Relaxed structures: LiLaVAs2

Biaxial strain was applied to LiLaVAs2 in the (100) plane. Positive strain is tensile. Indices refer to the conventional cell of the ordered crystal (Pmmm). On the tetragonal axes of the simpler crystal in which Li and V aren't told apart, (100) is of the type {100}. The atoms and the rest of the lattice relaxed, so that the only stress is the imposed one.

LiLaVAs2 (Pmmm), spin-polarized, relaxed in LDA (Quantum ESPRESSO):
{"group": "Pmmm", "cell": {"a": 4.008, "b": 4.051, "c": 5.681}, "sites": [["As", "2s", 0.5, 0, 0.2624], ["La", "1g", 0, 0.5, 0.5], ["Li", "1f", 0.5, 0.5, 0], ["V", "1a", 0, 0, 0]]}

LiLaVAs2 (Pmmm), +1.2% biaxial strain in the (100) plane, spin-polarized, relaxed in PBEsol (GPAW):
{"group": "Pmmm", "cell": {"a": 4.016, "b": 4.175, "c": 5.8}, "sites": [["As", "2s", 0.5, 0, 0.2654], ["La", "1g", 0, 0.5, 0.5], ["Li", "1f", 0.5, 0.5, 0], ["V", "1a", 0, 0, 0]]}

LiLaVAs2 (Pmmm), +2.4% biaxial strain in the (100) plane, spin-polarized, relaxed in PBEsol (GPAW):
{"group": "Pmmm", "cell": {"a": 3.984, "b": 4.225, "c": 5.868}, "sites": [["As", "2s", 0.5, 0, 0.265], ["La", "1g", 0, 0.5, 0.5], ["Li", "1f", 0.5, 0.5, 0], ["V", "1a", 0, 0, 0]]}

LiLaVAs2 (Pmmm), +3.6% biaxial strain in the (100) plane, spin-polarized, relaxed in PBEsol (GPAW):
{"group": "Pmmm", "cell": {"a": 3.953, "b": 4.274, "c": 5.937}, "sites": [["As", "2s", 0.5, 0, 0.2647], ["La", "1g", 0, 0.5, 0.5], ["Li", "1f", 0.5, 0.5, 0], ["V", "1a", 0, 0, 0]]}

LiLaVAs2 (Pmmm), +3.6% biaxial strain in the (100) plane, spin-polarized, relaxed in LDA (Quantum ESPRESSO):
{"group": "Pmmm", "cell": {"a": 3.908, "b": 4.197, "c": 5.884}, "sites": [["As", "2s", 0.5, 0, 0.2625], ["La", "1g", 0, 0.5, 0.5], ["Li", "1f", 0.5, 0.5, 0], ["V", "1a", 0, 0, 0]]}

LiLaVAs2 (Pmmm), +3.6% biaxial strain in the (100) plane, other dimensions held, spin-polarized, relaxed in PBEsol (GPAW):
{"group": "Pmmm", "cell": {"a": 4.048, "b": 4.274, "c": 5.937}, "sites": [["As", "2s", 0.5, 0, 0.2637], ["La", "1g", 0, 0.5, 0.5], ["Li", "1f", 0.5, 0.5, 0], ["V", "1a", 0, 0, 0]]}
